Relaxed structures: Pnnm Pd2B(101) on Pnnm FeAs2(010)

1 cell of Pd2B(101) on 2 of FeAs2(010), with [010] along [100]; the film is strained by +2.1% and +1.3% in the plane and −2.0% along its normal. The learned potential PET-MAD placed the film on the substrate, for up to three pairs of terminations. DFT then relaxed up to 6 Å on each side of the interface, with the rest of the substrate held and the rest of the film rigid, and the same atoms of each slab alone.

The interface (32 As, 10 B, 16 Fe and 20 Pd atoms), relaxed in r2SCAN+rVV10:
78
Lattice="0 5.2411 0 -5.7271 0 0 0 0 48" pbc="T T F"
As -5.724 4.291 6.624
As -2.861 4.291 6.624
Fe -4.296 2.688 7.582
Fe -1.433 2.688 7.582
As -5.722 0.962 8.267
As -2.859 0.962 8.267
As -4.294 3.563 9.654
As -1.43 3.563 9.654
Fe -5.724 0.005 10.443
Fe -2.861 0.005 10.443
As -4.293 1.667 11.26
As -1.43 1.667 11.26
As -2.864 4.306 12.58
As 0 4.306 12.58
Fe -4.295 2.621 13.398
Fe -1.432 2.621 13.398
As -2.864 0.936 14.216
As 0 0.936 14.216
As -4.295 3.556 15.556
As -1.432 3.556 15.556
Fe -2.864 0 16.374
Fe 0 0 16.374
As -4.295 1.685 17.192
As -1.432 1.685 17.192
As -2.864 4.306 18.532
As 0 4.306 18.532
Fe -4.295 2.621 19.35
Fe -1.432 2.621 19.35
As -2.864 0.936 20.168
As 0 0.936 20.168
As -4.295 3.556 21.508
As -1.432 3.556 21.508
Fe -2.864 0 22.326
Fe 0 0 22.326
As -4.295 1.685 23.144
As -1.432 1.685 23.144
As -5.72 4.291 24.477
As -2.854 4.286 24.471
Fe -4.287 2.61 25.304
Fe -1.417 2.614 25.307
As -5.716 0.924 26.108
As -2.845 0.924 26.09
As -4.27 3.601 27.426
As -1.406 3.594 27.441
Fe -5.691 0.005 28.243
Fe -2.846 0.011 28.189
As -4.247 1.638 29.021
As -1.398 1.657 29.046
Pd -4.324 3.805 30.35
Pd -1.574 4.835 30.602
B -5.377 0.272 30.92
B -2.508 3.053 31.029
Pd -3.648 1.27 31.602
Pd -0.723 2.141 31.577
Pd -5.41 4.743 32.899
Pd -2.585 3.761 32.991
B -3.578 0.363 33.534
B -0.705 2.95 33.548
Pd -1.714 1.142 34.15
Pd -4.604 2.136 34.18
Pd -0.77 3.791 35.471
Pd -3.651 4.799 35.469
B -1.788 0.362 36.096
B -4.652 2.979 36.097
Pd -5.654 1.163 36.725
Pd -2.806 2.172 36.72
Pd -4.721 3.797 38.019
Pd -1.855 4.779 38.015
B -0.032 0.366 38.669
B -2.899 2.969 38.668
Pd -3.87 1.114 39.211
Pd -1.011 2.217 39.207
Pd -2.919 3.819 40.603
Pd -0.057 4.759 40.606
B -3.982 0.355 41.232
B -1.117 2.978 41.227
Pd -2.106 1.134 41.547
Pd -4.966 2.202 41.546

The strained slab of Pnnm Pd2B(101) alone (10 B and 20 Pd atoms), relaxed in r2SCAN+rVV10:
30
Lattice="0 5.2411 0 -5.7271 0 0 0 0 24" pbc="T T F"
Pd -4.313 3.691 6.561
Pd -1.449 4.745 6.56
B -5.28 0.281 6.858
B -2.417 2.916 6.86
Pd -3.476 1.136 7.483
Pd -0.613 2.059 7.486
Pd -2.534 3.679 8.872
Pd -5.398 4.759 8.869
B -3.516 0.295 9.429
B -0.652 2.903 9.431
Pd -1.7 1.114 10.079
Pd -4.563 2.084 10.076
Pd -0.749 3.719 11.375
Pd -3.631 4.727 11.373
B -1.767 0.29 12
B -4.632 2.907 12.001
Pd -5.633 1.091 12.629
Pd -2.786 2.1 12.624
Pd -4.7 3.726 13.923
Pd -1.834 4.707 13.919
B -0.012 0.294 14.573
B -2.878 2.897 14.572
Pd -3.85 1.042 15.115
Pd -0.991 2.145 15.111
Pd -2.898 3.748 16.507
Pd -0.037 4.687 16.51
B -3.962 0.283 17.136
B -1.097 2.906 17.131
Pd -4.946 2.13 17.45
Pd -2.085 1.062 17.451
